Relaxed structures from a DFT study of the aqueous oxidation of the Ge-Ge bond of Ge(SiH3)2(OH)-GeH3 (a cluster model of SiGe) by H2O2; 3 further explicit waters, one-step oxidation

They can include metastable forms and fragments. Learned potentials proposed many of the starting structures.

The reactants' complex (2 Ge, 18 H, 6 O and 2 Si atoms, singlet), relaxed in B3LYP-D4 in a continuum of water:
28
pbc="F F F"
O 0.06 -0.116 -0.338
Ge 1.386 0.473 0.827
Si 3.267 1.031 -0.557
Si 1.688 -1.466 2.202
Ge 0.406 2.394 1.984
O -2.38 -0.466 0.791
O -3.157 0.015 -0.326
O -2.978 -2.174 -1.841
O -0.305 -2.543 -1.444
O -1.426 1.841 -1.552
H -0.298 0.62 -0.892
H 4.399 1.484 0.291
H 3.689 -0.158 -1.342
H 2.893 2.121 -1.495
H 2.184 -2.603 1.384
H 0.389 -1.839 2.818
H 2.673 -1.168 3.273
H 1.467 3.102 2.849
H -0.136 3.39 0.938
H -0.757 1.935 2.885
H -1.444 -0.366 0.461
H -3.169 -0.781 -0.937
H -3.152 -2.013 -2.781
H -2.003 -2.355 -1.782
H -0.08 -1.652 -1.07
H 0.244 -2.632 -2.238
H -1.305 2.603 -0.964
H -2.155 1.32 -1.144

The products' complex (2 Ge, 18 H, 6 O and 2 Si atoms, singlet), relaxed in B3LYP-D4 in a continuum of water:
28
pbc="F F F"
O -1.657 -0.067 0.321
Ge -0.263 -1.051 0.974
Si -0.272 -0.532 3.325
Si -0.389 -3.302 0.145
Ge 2.335 0.945 0.704
O 0.643 -0.012 -2.538
O 1.22 -0.384 0.15
O 0.12 2.706 -2.346
O -1.98 -0.693 -2.324
O -1.012 2.583 0.155
H -1.864 -0.317 -0.616
H -1.238 -1.437 3.996
H -0.688 0.879 3.519
H 1.085 -0.745 3.884
H -1.727 -3.872 0.439
H 0.658 -4.117 0.811
H -0.155 -3.288 -1.32
H 3.623 0.264 1.193
H 2.572 1.828 -0.528
H 1.62 1.701 1.839
H 0.514 0.967 -2.541
H 0.906 -0.205 -1.608
H -0.26 2.711 -1.431
H 0.929 3.236 -2.283
H -2.106 -1.637 -2.505
H -1.017 -0.518 -2.499
H -0.339 2.728 0.838
H -1.259 1.627 0.246
